Relaxed crystal structures

RhPdSn (Pnma), relaxed in r2SCAN:
{"group": "Pnma", "cell": {"a": 5.595, "b": 4.314, "c": 8.065}, "sites": [["Rh", "4c", 0.1789, 0.25, 0.0691], ["Pd", "4c", 0.039, 0.25, 0.7195], ["Sn", "4c", 0.2072, 0.25, 0.3979]]}

La3Rh7Pd2 (R-3m), relaxed in r2SCAN:
{"group": "R-3m", "cell": {"a": 5.337, "c": 26.634}, "sites": [["La", "3a", 0, 0, 0], ["La", "6c", 0, 0, 0.1386], ["Rh", "3b", 0, 0, 0.5], ["Rh", "18h", 0.1659, 0.8341, 0.2501], ["Pd", "6c", 0, 0, 0.333]]}

La6Rh3Pd (P21/m), relaxed in r2SCAN:
{"group": "P2_1/m", "cell": {"a": 12.061, "b": 4.185, "c": 12.397, "beta": 111.08}, "sites": [["La", "2e", 0.0517, 0.25, 0.3928], ["La", "2e", 0.2369, 0.25, 0.7698], ["La", "2e", 0.4034, 0.25, 0.5672], ["La", "2e", 0.4425, 0.25, 0.1041], ["La", "2e", 0.744, 0.25, 0.7335], ["La", "2e", 0.9044, 0.25, 0.0577], ["Rh", "2e", -0.0016, 0.25, 0.7861], ["Rh", "2e", 0.4184, 0.25, 0.3392], ["Rh", "2e", 0.6688, 0.25, 0.0568], ["Pd", "2e", 0.8072, 0.25, 0.4353]]}

La6Rh3Pd (R3), relaxed in r2SCAN:
{"group": "R3", "cell": {"a": 9.029, "c": 34.327}, "sites": [["La", "3a", 0, 0, 0], ["La", "3a", 0, 0, 0.5053], ["La", "3a", 0, 0, 0.1056], ["La", "3a", 0, 0, 0.9002], ["La", "3a", 0, 0, 0.6064], ["La", "3a", 0, 0, 0.4063], ["La", "9b", 0.9182, 0.5953, 0.039], ["La", "9b", 0.9076, 0.5968, 0.5398], ["La", "9b", 0.0973, 0.4074, 0.9623], ["La", "9b", 0.09, 0.4032, 0.4679], ["Pd", "9b", 0.6853, 0.7414, 0.0517], ["Rh", "9b", 0.6892, 0.7439, 0.5516], ["Rh", "9b", 0.3096, 0.2571, 0.9559], ["Rh", "9b", 0.3147, 0.2655, 0.4538]]}

Nb6RhPd (Pm-3), relaxed in r2SCAN:
{"group": "Pm-3", "cell": {"a": 5.16}, "sites": [["Nb", "6f", 0.2482, 0, 0.5], ["Rh", "1a", 0, 0, 0], ["Pd", "1b", 0.5, 0.5, 0.5]]}

Nb6RhPd (P4/mmm), relaxed in r2SCAN:
{"group": "P4/mmm", "cell": {"a": 4.572, "c": 6.476}, "sites": [["Rh", "1a", 0, 0, 0], ["Pd", "1d", 0.5, 0.5, 0.5], ["Nb", "1b", 0, 0, 0.5], ["Nb", "1c", 0.5, 0.5, 0], ["Nb", "4i", 0, 0.5, 0.2467]]}

RhPd2Be3 (P4/mmm), relaxed in r2SCAN:
{"group": "P4/mmm", "cell": {"a": 2.798, "c": 8.369}, "sites": [["Rh", "1a", 0, 0, 0], ["Pd", "2g", 0, 0, 0.3332], ["Be", "1d", 0.5, 0.5, 0.5], ["Be", "2h", 0.5, 0.5, 0.1502]]}

RhPd2Be3 (P-3m1), relaxed in r2SCAN:
{"group": "P-3m1", "cell": {"a": 3.946, "c": 4.834}, "sites": [["Rh", "1a", 0, 0, 0], ["Pd", "2d", "1/3", "2/3", 0.3368], ["Be", "1b", 0, 0, 0.5], ["Be", "2d", "1/3", "2/3", 0.8454]]}

Pr3Rh7Pd2 (R-3m), relaxed in r2SCAN:
{"group": "R-3m", "cell": {"a": 5.324, "c": 26.515}, "sites": [["Pr", "3a", 0, 0, 0], ["Pr", "6c", 0, 0, 0.1393], ["Rh", "3b", 0, 0, 0.5], ["Rh", "18h", 0.166, 0.834, 0.2501], ["Pd", "6c", 0, 0, 0.3331]]}
